Relaxed point defects in HfZr2N2 (Immm)

Each is one defect in a periodic cell, named by the atoms that it adds and removes. Nearby atoms may have rearranged, and its site needn't be the most stable one. Unless it was free, the lattice is the bulk crystal's, which may come from another functional.

One N vacancy (Hf10N19Zr20), relaxed in r2SCAN:
49
Lattice="-3.2461 9.0519 0 -4.8692 -6.789 -4.9058 -8.1153 -2.263 4.9058" pbc="T T T"
N -6.521 -6.792 -3.348
N -6.493 -2.268 -3.348
Zr -6.466 -4.543 -3.147
Zr -9.715 0.014 -3.146
Zr -6.492 -0.01 -3.142
Zr -6.494 4.534 -3.149
Zr -8.104 -6.786 -1.757
Zr -11.357 -2.263 -1.776
Zr -8.107 -2.264 -1.782
Zr -4.869 -2.266 -1.784
Zr -8.162 2.263 -1.709
Zr -4.825 2.266 -1.711
N -11.357 -4.529 -1.571
N -8.118 -4.523 -1.565
N -11.352 -0.005 -1.567
N -8.11 -0.011 -1.554
N -4.876 -0.008 -1.554
N -8.114 4.534 -1.556
N -4.873 4.536 -1.561
Hf -12.981 -4.517 -0.009
Hf -9.736 -4.499 -0.007
Hf -6.493 -4.502 0.001
Hf -12.944 -0.01 -0.018
Hf -9.728 -0.023 -0.004
Hf -6.492 -0.026 -0.002
Hf -3.256 -0.02 -0.004
Hf -0.044 -0.007 -0.018
Hf -6.492 4.544 -0.009
Hf -3.253 4.53 -0.008
N -11.358 -4.517 1.559
N -8.112 -4.522 1.567
N -11.333 0.002 1.557
N -8.108 0.002 1.578
N -4.876 -0.003 1.579
N -8.122 4.527 1.57
N -4.87 4.525 1.56
Zr -8.109 -2.262 1.78
Zr -11.387 -2.244 1.759
Zr -11.389 2.253 1.757
Zr -8.116 2.265 1.76
Zr -4.869 2.258 1.755
Zr -8.121 6.788 1.784
Zr -9.748 -4.532 3.129
Zr -9.749 0.006 3.146
Zr -6.492 -0.008 3.179
Zr -9.742 4.529 3.171
N -9.746 -2.266 3.337
N -9.738 2.269 3.331
N -9.741 6.788 3.38
